Relaxed structures from a DFT study of gaseous InMe(dmae); name: (2-dimethylaminoethoxo)(methyl)indium

They can include metastable forms and fragments. An ion may have rearranged or come apart. Learned potentials proposed many of the starting structures.

The neutral form of InMe(dmae) (5 C, 13 H, 1 In, 1 N and 1 O atoms, doublet), relaxed in ωB97X-D3(BJ):
21
pbc="F F F"
In 1.057 -1.583 0.321
C 2.953 -0.571 -0.088
H 2.837 0.038 -0.998
H 3.747 -1.314 -0.254
H 3.243 0.073 0.756
O -0.039 -1.886 -1.398
C -1.165 -1.082 -1.525
C -0.93 0.322 -0.957
N -0.467 0.264 0.445
C -1.561 -0.062 1.365
C 0.194 1.507 0.85
H -1.433 -0.956 -2.593
H -2.06 -1.532 -1.042
H -0.128 0.799 -1.543
H -1.837 0.953 -1.035
H -2.338 0.726 1.355
H -1.167 -0.161 2.387
H -2.021 -1.017 1.081
H 0.574 1.406 1.877
H 1.044 1.709 0.184
H -0.503 2.366 0.813

The cation of InMe(dmae) (5 C, 13 H, 1 In, 1 N and 1 O atoms, charge +1, singlet), relaxed in ωB97X-D3(BJ):
21
pbc="F F F"
In -0.507 -1.334 -0.741
C -1.851 -1.433 -2.333
H -2.863 -1.223 -1.96
H -1.821 -2.438 -2.774
H -1.574 -0.685 -3.088
O 0.7 -2.169 0.54
C 1.388 -1.262 1.382
C 0.596 0.03 1.586
N 0.111 0.57 0.284
C -0.973 1.557 0.477
C 1.217 1.168 -0.499
H 1.538 -1.732 2.367
H 2.391 -1.05 0.97
H -0.295 -0.184 2.197
H 1.196 0.793 2.109
H -1.333 1.907 -0.501
H -1.807 1.095 1.025
H -0.609 2.423 1.053
H 0.836 1.517 -1.469
H 2.009 0.424 -0.667
H 1.651 2.026 0.04

The anion of InMe(dmae) (5 C, 13 H, 1 In, 1 N and 1 O atoms, charge -1, singlet), relaxed in ωB97X-D3(BJ):
21
pbc="F F F"
In -2.005 -1.277 -0.178
C -0.876 -1.562 -2.17
H -1.391 -2.373 -2.721
H 0.186 -1.855 -2.061
H -0.925 -0.658 -2.81
O -0.411 -2.091 1.085
C 0.809 -1.468 1.018
C 0.709 0.025 1.374
N -0.129 0.764 0.426
C -0.78 1.912 1.025
C 0.592 1.133 -0.779
H 1.544 -1.911 1.737
H 1.295 -1.555 0.014
H 0.23 0.086 2.364
H 1.718 0.496 1.451
H -1.442 2.392 0.286
H -1.404 1.585 1.87
H -0.051 2.674 1.388
H -0.108 1.547 -1.521
H 1.058 0.246 -1.225
H 1.383 1.891 -0.572
